Relaxed point defects in Bi2ZrO5 (Pnma)

Each is one defect in a periodic cell, named by the atoms that it adds and removes. Nearby atoms may have rearranged, and its site needn't be the most stable one. Unless it was free, the lattice is the bulk crystal's, which may come from another functional.

Ni in place of one Bi atom (Bi31NiO80Zr16, charge +3, atomic moments summing to 1.9 μB), loosely relaxed in r2SCAN:
128
Lattice="0 0 -12.5591 9.9429 6.846 -6.2795 9.9429 -6.846 -6.2795" pbc="T T T"
Bi 16.663 0.025 -22.092
O 14.849 1.747 -21.408
O 19.011 -0.175 -20.962
O 13.954 -3.298 -19.751
O 14.045 -0.22 -19.79
O 16.976 1.723 -19.848
O 13.976 3.656 -19.761
O 16.74 -1.708 -19.673
Zr 14.866 1.71 -19.201
Bi 18.12 0.035 -18.91
Bi 11.717 3.596 -18.769
Bi 11.629 -3.633 -18.732
Bi 11.677 -0.002 -18.733
Zr 14.886 -1.727 -18.438
O 9.956 -1.635 -18.32
O 10.197 5.517 -18.342
O 13.028 1.771 -18.011
O 15.726 0.188 -17.862
O 12.825 -1.741 -17.788
O 7.952 5.227 -16.803
O 7.871 -1.711 -16.737
O 10.806 0.234 -16.66
O 10.722 3.34 -16.722
O 10.768 -3.598 -16.642
O 8.092 1.73 -16.593
O 8.078 -5.118 -16.501
O 14.967 -1.721 -16.207
Zr 9.953 -1.681 -16.096
Zr 9.979 5.204 -16.025
Bi 6.696 3.435 -15.852
Bi 6.701 -3.406 -15.769
Bi 16.643 -0.083 -15.781
Bi 6.642 0.028 -15.828
Bi 13.178 -3.33 -15.565
Bi 13.185 0.062 -15.607
Bi 13.22 3.48 -15.549
Zr 9.916 1.752 -15.358
Zr 9.907 -5.088 -15.264
O 14.857 1.746 -15.166
O 4.953 1.824 -15.24
O 11.822 -1.668 -14.848
O 9.094 -0.163 -14.754
O 19.007 -0.202 -14.779
O 11.825 5.168 -14.817
O 9.089 -3.173 -14.712
O 11.99 1.756 -14.694
O 9.102 3.664 -14.729
O 12.022 -5.062 -14.615
O 4.369 -0.224 -13.676
O 7.01 1.713 -13.611
O 17.037 1.68 -13.585
O 14.094 -3.197 -13.531
O 14.091 -0.187 -13.54
O 14.089 3.629 -13.514
O 6.834 -1.712 -13.383
O 16.831 -1.676 -13.429
O 9.855 1.738 -13.101
O 9.887 -5.104 -13.045
Zr 4.953 1.675 -12.984
Zr 14.921 1.7 -12.926
Bi 18.267 -0.07 -12.697
Bi 8.241 0.038 -12.693
Bi 8.213 3.48 -12.696
Bi 8.216 -3.377 -12.639
Bi 11.658 -3.477 -12.474
Bi 11.677 -0.043 -12.453
Bi 11.653 3.367 -12.464
Zr 4.973 -1.665 -12.217
Zr 14.948 -1.693 -12.179
O 10.007 -1.687 -12.056
Ni 1.533 0.039 -12.073
O 10.002 5.078 -12.066
O 2.908 1.433 -11.847
O 13.085 1.705 -11.704
O 5.811 -3.623 -11.612
O 2.814 -1.386 -11.641
O 5.794 0.213 -11.575
O 15.773 0.21 -11.591
O 5.738 3.187 -11.591
O 12.872 -1.689 -11.541
O 7.869 5.114 -10.469
O 10.734 -3.648 -10.441
O 7.899 -1.769 -10.416
O 10.792 0.169 -10.384
O 10.79 3.175 -10.403
O 8.077 -5.155 -10.312
O 8.053 1.652 -10.259
O 0.899 0.254 -10.213
O 4.978 -1.729 -9.988
O 15.004 -1.733 -9.958
Zr 9.976 -1.738 -9.781
Zr 9.955 5.081 -9.832
Bi 6.677 -3.523 -9.566
Bi 6.664 3.329 -9.557
Bi 6.67 -0.069 -9.539
Bi 3.193 0.063 -9.412
Bi 13.189 -3.467 -9.316
Bi 13.187 -0.058 -9.304
Bi 13.175 3.345 -9.343
Zr 9.959 -5.192 -9.124
Zr 9.922 1.673 -9.035
O 4.94 1.731 -8.921
O 11.799 -1.708 -8.588
O 11.787 5.084 -8.612
O 9.097 -0.25 -8.452
O 9.114 3.595 -8.476
O 11.972 -5.112 -8.439
O 11.996 1.69 -8.395
O 9.234 -3.369 -8.341
O 4.133 -0.197 -7.259
O 7.046 1.763 -7.342
O 6.875 -1.778 -7.107
O 9.859 1.669 -6.818
Zr 4.936 1.7 -6.696
O 10.218 -5.562 -6.508
Bi 8.276 -0.044 -6.374
Bi 8.214 3.333 -6.411
Bi 8.143 -3.393 -6.337
Bi 1.75 -0.042 -6.22
Zr 4.972 -1.693 -5.891
O 3.102 1.714 -5.471
O 5.886 3.243 -5.368
O 5.873 -3.621 -5.322
O 2.901 -1.719 -5.26
O 5.817 0.214 -5.349
O 0.828 0.158 -4.152
O 5.025 -1.703 -3.693
Bi 3.187 -0.098 -2.975

Ni in place of one Bi atom (Bi31NiO80Zr16, charge -3), loosely relaxed in r2SCAN:
128
Lattice="0 0 -12.5591 9.9429 6.846 -6.2795 9.9429 -6.846 -6.2795" pbc="T T T"
Bi 16.629 0.08 -22.105
O 14.848 1.675 -21.454
O 19.02 -0.183 -21.019
O 16.979 1.684 -19.867
O 14.08 -3.268 -19.804
O 14.106 -0.265 -19.836
O 14.09 3.613 -19.839
O 16.783 -1.705 -19.701
Zr 14.871 1.686 -19.223
Bi 18.195 0.002 -18.95
Bi 11.653 3.709 -18.829
Bi 11.731 -3.58 -18.663
Bi 11.68 0.038 -18.748
Zr 14.937 -1.736 -18.45
O 10.028 -1.715 -18.287
O 9.924 5.029 -18.312
Ni 10.489 -5.901 -18.162
O 13.119 1.627 -17.995
O 15.764 0.168 -17.861
O 12.897 -1.72 -17.793
O 7.89 -1.69 -16.719
O 10.786 0.258 -16.696
O 7.876 5.148 -16.74
O 10.828 3.261 -16.625
O 8.075 -5.06 -16.496
O 10.848 -3.544 -16.535
O 8.099 1.755 -16.547
O 15.025 -1.769 -16.228
Zr 9.97 -1.659 -16.086
Zr 9.964 5.13 -16.084
Bi 6.705 -3.351 -15.789
Bi 16.652 -0.07 -15.795
Bi 6.648 0.068 -15.803
Bi 6.698 3.482 -15.8
Bi 13.205 0.187 -15.664
Bi 13.209 -3.225 -15.563
Bi 13.175 3.662 -15.628
Zr 9.91 -5.089 -15.262
Zr 9.932 1.755 -15.32
O 4.891 1.659 -15.163
O 14.893 1.702 -15.193
O 11.783 -1.573 -14.812
O 19.054 -0.253 -14.8
O 11.779 5.182 -14.845
O 12.022 -5.125 -14.689
O 9.079 -3.172 -14.71
O 9.119 -0.167 -14.734
O 11.993 1.692 -14.652
O 9.079 3.657 -14.745
O 7.016 1.688 -13.575
O 16.961 1.771 -13.602
O 14.064 -3.201 -13.477
O 4.197 -0.238 -13.462
O 14.068 -0.176 -13.534
O 14.116 3.65 -13.508
O 16.727 -1.847 -13.446
O 6.851 -1.702 -13.39
O 9.887 -5.113 -13.101
O 9.876 1.75 -13.106
Zr 14.922 1.735 -12.962
Zr 4.973 1.678 -12.9
Bi 8.204 -3.401 -12.652
Bi 18.291 -0.092 -12.725
Bi 8.251 0.004 -12.651
Bi 8.202 3.45 -12.643
Bi 11.677 -3.443 -12.476
Bi 11.722 -0.014 -12.525
Bi 11.662 3.391 -12.483
Zr 4.997 -1.735 -12.155
Zr 14.968 -1.707 -12.183
O 10.008 -1.733 -12.054
O 10.026 5.085 -12.056
O 13.069 1.706 -11.716
O 5.832 -3.666 -11.627
O 15.752 0.224 -11.609
O 5.907 3.221 -11.631
O 12.866 -1.701 -11.543
O 5.803 0.187 -11.539
O 3.338 1.878 -11.454
O 3.011 -1.873 -11.42
O 7.867 -1.692 -10.5
O 7.911 5.092 -10.469
O 10.794 -3.655 -10.432
O 10.775 0.183 -10.402
O 10.799 3.172 -10.412
O 8.089 -5.203 -10.304
O 0.914 0.205 -10.265
O 8.101 1.654 -10.268
O 14.998 -1.69 -9.961
O 5.076 -1.774 -9.927
Zr 9.979 5.096 -9.851
Zr 9.957 -1.726 -9.84
Bi 3.155 0.291 -9.73
Bi 6.689 -3.497 -9.529
Bi 6.671 -0.079 -9.478
Bi 6.709 3.346 -9.508
Bi 13.206 3.303 -9.359
Bi 13.21 -3.524 -9.329
Bi 13.187 -0.114 -9.339
Zr 9.944 -5.169 -9.132
Zr 9.925 1.663 -9.042
O 4.886 1.761 -8.909
O 9.031 -3.2 -8.569
O 11.798 -1.758 -8.627
O 9.089 -0.256 -8.469
O 9.109 3.586 -8.467
O 11.766 4.981 -8.523
O 12.007 -5.102 -8.387
O 12.011 1.671 -8.419
O 7.01 1.66 -7.343
O 6.809 -1.691 -7.157
O 4.115 -0.18 -7.174
O 9.801 -5.017 -7.053
O 9.859 1.642 -6.847
Zr 4.943 1.696 -6.694
Bi 8.231 -3.415 -6.443
Bi 8.24 -0.033 -6.377
Bi 8.219 3.366 -6.377
Bi 1.873 -0.04 -6.279
Zr 4.996 -1.681 -5.883
O 3.107 1.716 -5.444
O 5.818 -3.607 -5.28
O 5.863 0.236 -5.317
O 5.8 3.203 -5.285
O 2.918 -1.738 -5.244
O 0.882 0.145 -4.108
O 5.038 -1.644 -3.67
Bi 3.176 -0.113 -2.84

Ni in place of one Bi atom (Bi31NiO80Zr16, charge -2, atomic moments summing to 1 μB), loosely relaxed in r2SCAN:
128
Lattice="0 0 -12.5591 9.9429 6.846 -6.2795 9.9429 -6.846 -6.2795" pbc="T T T"
Bi 16.586 0.155 -22.124
O 14.868 1.574 -21.464
O 19.028 -0.193 -20.949
O 16.973 1.673 -19.87
O 14.133 3.542 -19.884
O 14.028 -3.313 -19.77
O 14.07 -0.299 -19.811
O 16.761 -1.756 -19.656
Zr 14.88 1.632 -19.211
Bi 18.113 -0.058 -18.896
Bi 11.681 -0.128 -18.765
Bi 11.688 3.453 -18.783
Bi 11.673 -3.797 -18.71
Zr 14.91 -1.758 -18.413
O 9.962 -1.609 -18.307
O 10.207 5.251 -18.309
O 13.089 1.686 -17.999
O 12.878 -1.715 -17.762
O 15.73 0.129 -17.832
O 10.287 -6.464 -16.812
O 7.936 5.116 -16.796
O 7.864 -1.684 -16.721
O 10.818 0.24 -16.682
O 10.778 3.28 -16.671
O 10.714 -3.6 -16.634
O 8.1 1.774 -16.565
O 7.985 -4.987 -16.519
O 14.981 -1.8 -16.17
Zr 9.951 -1.669 -16.115
Zr 9.953 5.206 -16.051
Bi 6.691 -3.281 -15.751
Bi 6.634 0.139 -15.818
Bi 6.721 3.551 -15.812
Bi 13.202 0.155 -15.673
Bi 13.188 -3.245 -15.583
Bi 16.703 -0.185 -15.616
Bi 13.202 3.573 -15.616
Zr 9.854 -5.086 -15.278
Zr 9.93 1.749 -15.345
O 4.897 1.696 -15.189
O 14.839 1.811 -15.207
O 11.797 -1.629 -14.862
O 11.792 5.283 -14.91
O 11.938 -5.198 -14.752
O 9.124 -0.173 -14.758
O 9.038 -3.174 -14.705
O 19.093 -0.239 -14.691
O 11.997 1.73 -14.685
O 9.092 3.66 -14.716
O 4.33 -0.297 -13.588
O 14.1 -0.135 -13.571
O 7.013 1.683 -13.585
O 16.925 1.857 -13.612
O 14.035 -3.154 -13.507
O 16.738 -1.746 -13.466
O 14.053 3.696 -13.521
O 6.877 -1.752 -13.413
O 9.874 1.741 -13.116
O 9.89 -5.098 -13.046
Zr 14.921 1.776 -12.955
Zr 4.953 1.629 -12.939
Bi 8.234 -0.053 -12.679
Bi 8.23 3.383 -12.66
Bi 8.216 -3.46 -12.629
Bi 11.661 -3.386 -12.467
Bi 11.687 0.036 -12.488
Bi 18.654 0.027 -12.498
Bi 11.671 3.443 -12.487
Zr 5.023 -1.773 -12.192
Zr 14.973 -1.636 -12.212
O 10.015 -1.725 -12.049
O 9.997 5.121 -12.028
O 3.086 1.502 -11.71
O 13.035 1.745 -11.734
O 5.831 -3.702 -11.624
O 3.026 -1.851 -11.621
Ni 1.836 -0.235 -11.645
O 5.816 0.145 -11.56
O 15.689 0.285 -11.591
O 5.772 3.145 -11.584
O 12.869 -1.654 -11.546
O 7.895 -1.696 -10.495
O 10.778 -3.649 -10.417
O 10.775 0.185 -10.4
O 10.791 3.181 -10.434
O 7.901 5.145 -10.418
O 8.096 1.619 -10.27
O 8.084 -5.257 -10.219
O 15.007 -1.668 -9.969
O 5.048 -1.802 -9.938
Zr 9.963 -1.735 -9.82
Zr 9.986 5.092 -9.824
Bi 6.671 -3.604 -9.523
Bi 6.732 -0.161 -9.494
Bi 6.673 3.258 -9.533
Bi 3.307 0.138 -9.399
Bi 13.208 3.288 -9.375
Bi 13.2 -3.526 -9.304
Bi 13.192 -0.13 -9.338
Zr 9.922 -5.152 -9.056
Zr 9.927 1.674 -9.045
O 4.899 1.819 -8.871
O 11.775 -1.744 -8.587
O 11.82 4.972 -8.607
O 9.078 -3.224 -8.507
O 9.072 -0.25 -8.464
O 9.131 3.603 -8.492
O 12.01 1.69 -8.432
O 11.97 -5.067 -8.342
O 7.022 1.797 -7.329
O 4.12 -0.134 -7.224
O 6.79 -1.667 -7.15
O 9.848 1.651 -6.864
O 9.85 -5.055 -6.845
Zr 4.943 1.767 -6.665
Bi 8.16 -3.359 -6.41
Bi 8.264 0.034 -6.365
Bi 8.171 3.466 -6.433
Bi 1.727 0.052 -6.188
Zr 4.972 -1.636 -5.89
O 3.107 1.758 -5.446
O 5.766 -3.542 -5.279
O 2.895 -1.69 -5.252
O 5.824 0.293 -5.333
O 5.844 3.274 -5.327
O 0.844 0.185 -4.086
O 4.993 -1.563 -3.685
Bi 3.209 -0.153 -2.906

Ni in place of one Bi atom (Bi31NiO80Zr16, atomic moments summing to 2.8 μB), loosely relaxed in r2SCAN:
128
Lattice="0 0 -12.5591 9.9429 6.846 -6.2795 9.9429 -6.846 -6.2795" pbc="T T T"
Bi 16.629 0.097 -22.112
O 14.858 1.669 -21.44
O 19.004 -0.187 -20.979
O 16.967 1.695 -19.858
O 14.02 -3.293 -19.777
O 14.057 -0.25 -19.806
O 14.042 3.598 -19.816
O 16.748 -1.736 -19.672
Zr 14.867 1.681 -19.217
Bi 18.112 -0.031 -18.922
Bi 11.675 -0.077 -18.758
Bi 11.69 3.513 -18.772
Bi 11.653 -3.721 -18.739
Zr 14.894 -1.747 -18.43
O 9.963 -1.65 -18.324
O 10.164 5.388 -18.34
O 13.043 1.73 -18.013
O 15.73 0.167 -17.853
O 12.862 -1.699 -17.782
O 7.929 5.16 -16.766
O 10.753 -3.626 -16.651
O 7.877 -1.694 -16.729
O 10.802 0.223 -16.676
O 10.732 3.297 -16.703
O 8.09 1.754 -16.571
O 8.081 -5.082 -16.528
O 14.978 -1.753 -16.196
Zr 9.957 -1.691 -16.111
Zr 9.973 5.193 -16.06
Bi 6.707 -3.34 -15.787
Bi 6.641 0.091 -15.824
Bi 6.715 3.507 -15.817
Bi 16.65 -0.097 -15.746
Bi 13.19 -3.291 -15.581
Bi 13.185 0.106 -15.642
Bi 13.215 3.53 -15.591
Zr 9.915 -5.112 -15.266
Zr 9.92 1.744 -15.348
O 4.91 1.721 -15.2
O 14.851 1.775 -15.194
O 11.813 -1.661 -14.865
O 9.115 -0.18 -14.756
O 11.804 5.172 -14.831
O 9.083 -3.185 -14.715
O 19.031 -0.223 -14.75
O 11.989 1.748 -14.699
O 9.09 3.651 -14.721
O 12.013 -5.077 -14.625
O 4.293 -0.273 -13.603
O 14.094 -0.161 -13.559
O 7.011 1.693 -13.594
O 16.981 1.749 -13.609
O 14.076 -3.173 -13.528
O 14.071 3.664 -13.524
O 6.841 -1.74 -13.407
O 16.794 -1.705 -13.422
O 9.884 -5.116 -13.056
O 9.86 1.73 -13.108
Zr 4.937 1.651 -12.958
Zr 14.923 1.737 -12.955
Bi 8.231 -0.028 -12.691
Bi 18.353 -0.045 -12.657
Bi 8.217 3.405 -12.675
Bi 8.209 -3.432 -12.647
Bi 11.664 -3.424 -12.464
Bi 11.684 0.011 -12.465
Bi 11.667 3.425 -12.483
Zr 4.98 -1.724 -12.181
Zr 14.967 -1.663 -12.198
O 10.015 -1.706 -12.047
Ni 1.719 -0.112 -11.979
O 10.009 5.12 -12.037
O 3.003 1.471 -11.811
O 13.061 1.731 -11.728
O 5.809 -3.654 -11.609
O 2.918 -1.66 -11.577
O 5.806 0.176 -11.574
O 15.729 0.251 -11.594
O 5.753 3.165 -11.584
O 12.874 -1.669 -11.546
O 7.887 -1.722 -10.467
O 7.878 5.125 -10.455
O 10.775 -3.645 -10.408
O 10.786 0.188 -10.397
O 10.791 3.189 -10.413
O 8.079 -5.187 -10.264
O 0.843 0.257 -10.256
O 8.083 1.658 -10.273
O 15.003 -1.687 -9.963
O 5.026 -1.745 -9.936
Zr 9.968 -1.732 -9.814
Zr 9.964 5.093 -9.821
Bi 6.692 -3.528 -9.535
Bi 6.698 -0.094 -9.523
Bi 6.683 3.322 -9.543
Bi 13.185 3.32 -9.355
Bi 13.197 -3.502 -9.323
Bi 13.198 -0.095 -9.327
Bi 3.231 0.112 -9.325
Zr 9.932 -5.159 -9.038
Zr 9.925 1.684 -9.042
O 4.909 1.746 -8.89
O 11.793 -1.724 -8.597
O 11.797 5.045 -8.595
O 9.105 -3.249 -8.468
O 9.095 -0.241 -8.462
O 9.104 3.606 -8.488
O 11.988 -5.104 -8.387
O 12.003 1.695 -8.415
O 7.03 1.775 -7.326
O 4.119 -0.168 -7.242
O 6.827 -1.704 -7.13
O 9.909 -5.158 -6.799
O 9.846 1.68 -6.845
Zr 4.941 1.741 -6.675
Bi 8.203 -3.422 -6.394
Bi 8.256 -0.032 -6.383
Bi 8.203 3.385 -6.41
Bi 1.724 0.015 -6.158
Zr 4.989 -1.677 -5.896
O 3.118 1.748 -5.434
O 5.815 -3.591 -5.306
O 2.907 -1.705 -5.253
O 5.817 0.252 -5.339
O 5.855 3.257 -5.336
O 0.841 0.18 -4.092
O 5.033 -1.647 -3.687
Bi 3.205 -0.12 -2.947

Ni in place of one Bi atom (Bi31NiO80Zr16, charge +2, atomic moments summing to 1 μB), loosely relaxed in r2SCAN:
128
Lattice="0 0 -12.5591 9.9429 6.846 -6.2795 9.9429 -6.846 -6.2795" pbc="T T T"
Bi 16.635 0.139 -22.162
O 14.882 1.61 -21.475
O 19.177 -0.167 -21.065
O 16.983 1.682 -19.894
O 14.105 -3.269 -19.817
O 14.046 -0.248 -19.796
O 14.095 3.581 -19.843
O 16.782 -1.8 -19.711
Zr 14.893 1.666 -19.269
Bi 18.11 -0.168 -18.973
Bi 11.677 -0.159 -18.778
Bi 11.673 3.293 -18.799
Bi 11.554 -3.673 -18.749
Zr 14.901 -1.769 -18.451
O 10.005 -1.749 -18.356
O 13.017 1.744 -18.055
O 15.765 0.16 -17.911
O 12.856 -1.763 -17.81
O 10.198 5.83 -17.839
O 7.891 -1.746 -16.762
O 10.725 -3.675 -16.663
O 10.782 0.163 -16.705
O 10.706 3.225 -16.731
O 7.944 5.045 -16.714
O 8.148 -5.112 -16.595
O 8.089 1.784 -16.574
O 14.956 -1.737 -16.216
Zr 9.946 -1.721 -16.124
Bi 6.638 0.137 -15.856
Zr 9.972 5.024 -15.852
Bi 16.613 0.044 -15.83
Bi 6.662 -3.269 -15.746
Bi 6.694 3.565 -15.744
Bi 13.186 -3.46 -15.616
Bi 13.164 -0.067 -15.588
Bi 13.215 3.362 -15.633
Zr 9.906 1.67 -15.358
Zr 9.848 -5.013 -15.243
O 14.825 1.758 -15.191
O 4.889 1.534 -15.094
O 11.8 -1.752 -14.882
O 11.918 -5.236 -14.787
O 9.11 -0.238 -14.793
O 19.011 -0.168 -14.765
O 11.794 5.108 -14.778
O 9.074 -3.194 -14.687
O 11.969 1.707 -14.707
O 9.121 3.58 -14.657
O 7.042 1.697 -13.592
O 16.949 1.753 -13.616
O 14.042 -3.195 -13.535
O 6.764 -1.788 -13.473
O 14.073 -0.18 -13.539
O 14.039 3.656 -13.537
O 16.726 -1.763 -13.449
O 3.914 -0.213 -13.351
O 9.853 1.628 -13.088
O 9.863 -5.102 -13.041
Zr 14.877 1.748 -12.954
Zr 5.01 1.71 -12.95
Bi 8.237 -0.165 -12.744
Bi 18.239 0.116 -12.712
Bi 8.203 -3.585 -12.565
Bi 11.669 -3.316 -12.468
Bi 8.224 3.241 -12.546
Bi 11.678 3.518 -12.507
Bi 11.648 0.117 -12.419
Zr 5.055 -1.819 -12.165
Zr 14.939 -1.669 -12.202
Ni 2.569 -0.098 -12.087
O 10.018 -1.677 -12.021
O 10.005 5.19 -12.011
O 3.1 1.614 -11.728
O 13.056 1.77 -11.714
O 5.834 -3.695 -11.597
O 2.95 -1.801 -11.592
O 5.832 0.152 -11.645
O 15.761 0.252 -11.629
O 5.81 3.181 -11.58
O 12.868 -1.694 -11.508
O 1.102 0.002 -10.921
O 7.871 -1.69 -10.496
O 7.855 5.157 -10.464
O 10.797 -3.602 -10.396
O 10.798 0.23 -10.355
O 10.772 3.225 -10.418
O 8.084 -5.116 -10.307
O 8.096 1.745 -10.307
O 5.056 -1.76 -9.965
O 15.003 -1.641 -9.966
Zr 9.958 -1.697 -9.815
Zr 9.953 5.126 -9.801
Bi 6.743 0.045 -9.594
Bi 6.709 -3.389 -9.464
Bi 6.697 3.488 -9.458
Bi 13.147 3.409 -9.374
Bi 13.155 -3.437 -9.311
Bi 13.209 -0.038 -9.318
Bi 3.355 -0.071 -9.195
Zr 9.892 -5.093 -9.041
Zr 9.923 1.748 -9.036
O 4.864 1.691 -8.825
O 11.799 -1.755 -8.566
O 11.758 5.039 -8.59
O 9.049 -3.174 -8.506
O 9.053 -0.183 -8.49
O 9.063 3.653 -8.483
O 11.954 -5.063 -8.359
O 12 1.775 -8.372
O 7.038 1.798 -7.284
O 6.782 -1.667 -7.151
O 4.096 -0.19 -7.174
O 9.79 -5.044 -6.847
O 9.87 1.701 -6.843
Zr 4.924 1.755 -6.625
Bi 8.234 0.027 -6.413
Bi 8.141 -3.349 -6.348
Bi 8.118 3.43 -6.343
Bi 1.683 0.099 -6.128
Zr 4.981 -1.69 -5.868
O 3.121 1.774 -5.422
O 5.797 -3.592 -5.319
O 5.81 0.25 -5.328
O 5.86 3.26 -5.321
O 2.902 -1.708 -5.229
O 0.88 0.225 -4.051
O 5.053 -1.664 -3.653
Bi 3.093 -0.03 -2.93

Co in place of one Zr atom (Bi32CoO80Zr15, charge -1, atomic moments summing to 3.9 μB), loosely relaxed in r2SCAN:
128
Lattice="0 0 -12.5591 9.9429 6.846 -6.2795 9.9429 -6.846 -6.2795" pbc="T T T"
Bi 16.634 0.018 -22.067
O 14.832 1.7 -21.462
O 19.05 -0.203 -21.011
O 16.962 1.709 -19.878
O 14.072 -3.208 -19.785
O 14.08 -0.211 -19.821
O 14.08 3.624 -19.821
O 16.786 -1.684 -19.689
Zr 14.889 1.703 -19.227
Bi 18.202 0.012 -18.941
Bi 11.668 -3.427 -18.697
Bi 11.619 -0.013 -18.74
Bi 11.634 3.403 -18.731
Zr 14.934 -1.694 -18.451
O 10.01 -1.71 -18.289
O 9.998 5.093 -18.304
O 13.054 1.698 -18.002
O 15.744 0.212 -17.867
O 12.855 -1.675 -17.81
O 10.773 -3.635 -16.656
O 7.878 -1.709 -16.731
O 10.788 0.214 -16.661
O 10.794 3.204 -16.651
O 7.884 5.135 -16.718
O 8.089 -5.139 -16.562
O 8.074 1.715 -16.524
O 14.983 -1.723 -16.233
Zr 9.967 -1.708 -16.079
Zr 9.97 5.13 -16.082
Bi 6.691 -3.425 -15.82
Bi 6.696 -0.004 -15.766
Bi 16.647 -0.026 -15.806
Bi 6.728 3.436 -15.752
Bi 13.174 -0.046 -15.611
Bi 13.178 3.402 -15.595
Bi 13.266 -3.494 -15.509
Zr 9.928 -5.133 -15.324
Zr 9.913 1.707 -15.297
O 14.842 1.719 -15.163
O 4.904 1.708 -15.128
O 9.081 -3.214 -14.755
O 11.77 -1.672 -14.812
O 11.766 5.11 -14.823
O 11.999 -5.162 -14.661
O 9.095 -0.205 -14.735
O 19.046 -0.204 -14.73
O 11.999 1.708 -14.663
O 9.085 3.628 -14.737
O 7.049 1.71 -13.583
O 16.976 1.717 -13.592
O 14.148 -3.308 -13.501
O 4.12 -0.217 -13.513
O 14.075 -0.224 -13.531
O 14.052 3.628 -13.52
O 6.827 -1.714 -13.428
O 16.761 -1.674 -13.405
O 9.875 -5.106 -13.109
O 9.884 1.721 -13.088
Zr 14.89 1.714 -12.958
Zr 4.951 1.707 -12.936
Bi 8.239 -3.417 -12.687
Bi 18.165 0.035 -12.65
Bi 8.187 0.002 -12.649
Bi 8.203 3.446 -12.637
Bi 11.648 -0.019 -12.481
Bi 11.652 3.396 -12.465
Bi 11.702 -3.447 -12.432
Bi 1.732 -0.009 -12.449
Zr 4.989 -1.723 -12.187
Zr 14.938 -1.709 -12.173
O 10.056 -1.778 -12.043
O 10.034 5.163 -12.048
O 3.105 1.695 -11.755
O 5.882 0.174 -11.653
O 13.056 1.691 -11.726
O 5.801 -3.634 -11.597
O 15.761 0.216 -11.597
O 5.873 3.251 -11.649
O 2.909 -1.735 -11.541
O 12.869 -1.722 -11.542
O 7.899 -1.722 -10.476
O 7.901 5.154 -10.472
O 10.819 -3.642 -10.367
O 0.807 0.201 -10.406
O 10.752 0.197 -10.409
O 10.764 3.225 -10.396
O 8.097 -5.137 -10.265
O 8.069 1.711 -10.276
O 5.043 -1.688 -9.971
O 14.973 -1.68 -9.935
Zr 9.951 -1.71 -9.812
Zr 9.957 5.147 -9.822
Bi 6.702 -3.439 -9.546
Bi 6.643 0.022 -9.523
Bi 6.638 3.348 -9.525
O 4.937 1.707 -9.375
Bi 13.203 -3.394 -9.279
Bi 3.308 -0.01 -9.281
Bi 13.191 0.011 -9.323
Bi 13.186 3.443 -9.315
Zr 9.933 -5.139 -9.028
Zr 9.909 1.712 -9.038
O 11.79 -1.704 -8.572
O 11.796 5.13 -8.572
O 9.095 -3.21 -8.467
O 9.082 -0.191 -8.459
O 9.081 3.628 -8.467
O 12.006 -5.128 -8.374
O 11.973 1.714 -8.397
O 4.12 -0.205 -7.253
O 6.839 1.729 -7.264
O 6.808 -1.695 -7.141
O 9.873 -5.115 -6.815
O 9.817 1.73 -6.819
Bi 8.223 -3.381 -6.396
Bi 8.111 0.058 -6.391
Bi 8.162 3.449 -6.408
Bi 1.824 -0.012 -6.208
Co 5.002 1.781 -6.237
Zr 4.984 -1.689 -5.915
O 3.261 1.68 -5.366
O 5.817 -3.615 -5.337
O 5.834 0.196 -5.262
O 2.916 -1.708 -5.244
O 5.838 3.258 -5.237
O 0.873 0.213 -4.094
O 5.029 -1.724 -3.667
Bi 3.241 0.011 -3.027
